Relaxed structures: I-4 ZnAl2Te4(100) on I-42d CuInSe2(110)

2 cells of ZnAl2Te4(100) on 3 of CuInSe2(110), with [010] along [001]; the film is strained by +3.7% and −3.3% in the plane and +0.0% along its normal. The learned potential PET-MAD placed the film on the substrate, for up to three pairs of terminations. DFT then relaxed up to 6 Å on each side of the interface, with the rest of the substrate held and the rest of the film rigid, and the same atoms of each slab alone.

The strained slab of I-4 ZnAl2Te4(100) alone (24 Al, 48 Te and 12 Zn atoms), relaxed in r2SCAN+rVV10:
84
Lattice="-9.4933 6.689 0 -2.323 -13.3781 0 0 0 32" pbc="T T F"
Te -3.206 -3.349 6.779
Te -7.953 -0.005 6.779
Te -2.545 -7.742 6.879
Te -7.292 -4.397 6.879
Al -5.179 -3.835 8.296
Al -9.926 -0.49 8.296
Zn -1.714 -3.236 8.783
Zn -6.461 0.108 8.783
Al -4.043 -7.878 8.871
Al -8.789 -4.533 8.871
Te -4.348 -10.265 9.853
Te -9.095 -6.921 9.853
Te -1.445 -0.836 9.887
Te -6.192 2.509 9.887
Te -4.851 -5.821 10.132
Te -9.598 -2.477 10.132
Te -5.651 -1.923 10.142
Te -10.398 1.422 10.142
Zn -2.284 -9.74 11.503
Zn -7.03 -6.396 11.503
Al -3.487 -1.349 11.49
Al -8.234 1.995 11.49
Al -4.109 2.818 11.496
Al -8.856 6.163 11.496
Te -2.607 -7.508 12.932
Te -7.353 -4.164 12.932
Te -3.16 -3.557 12.915
Te -7.907 -0.213 12.915
Te -2.092 -11.826 13.088
Te -6.838 -8.482 13.088
Te -3.653 0.741 13.067
Te -8.4 4.086 13.067
Al -4.653 -8.051 14.495
Al -9.4 -4.707 14.495
Al -5.25 -3.864 14.502
Zn -1.101 -3.025 14.498
Al -9.997 -0.52 14.502
Zn -5.848 0.32 14.498
Te -4.322 -10.246 15.917
Te -9.069 -6.902 15.917
Te -1.445 -0.819 15.934
Te -6.192 2.525 15.934
Te -4.815 -5.948 16.069
Te -0.93 -5.137 16.089
Te -9.561 -2.603 16.069
Te -5.677 -1.793 16.089
Zn -2.263 -9.714 17.5
Zn -7.009 -6.369 17.5
Al -3.491 -1.362 17.497
Al -8.238 1.982 17.497
Al -4.089 2.825 17.504
Al -8.836 6.169 17.504
Te -2.607 -7.508 18.936
Te -7.353 -4.164 18.936
Te -3.16 -3.557 18.919
Te -7.907 -0.213 18.919
Te -2.092 -11.826 19.091
Te -6.838 -8.482 19.091
Te -3.653 0.741 19.07
Te -8.4 4.086 19.07
Al -4.641 -8.044 20.498
Al -9.387 -4.7 20.498
Al -5.249 -3.884 20.509
Zn -1.121 -3.041 20.494
Al -9.996 -0.539 20.509
Zn -5.867 0.304 20.494
Te -4.428 -10.278 21.852
Te -9.174 -6.933 21.852
Te -1.317 -0.792 21.859
Te -6.064 2.552 21.859
Te -4.831 -5.954 22.111
Te -0.935 -5.159 22.144
Te -9.578 -2.61 22.111
Te -5.681 -1.814 22.144
Al -3.534 -0.735 23.112
Al -8.281 2.609 23.112
Zn -2.236 -10.364 23.207
Zn -6.982 -7.02 23.207
Al -6.397 -10.486 23.686
Al -11.144 -7.141 23.686
Te -3.879 0.722 25.118
Te -8.625 4.067 25.118
Te -6.622 -8.472 25.212
Te -11.368 -5.127 25.212
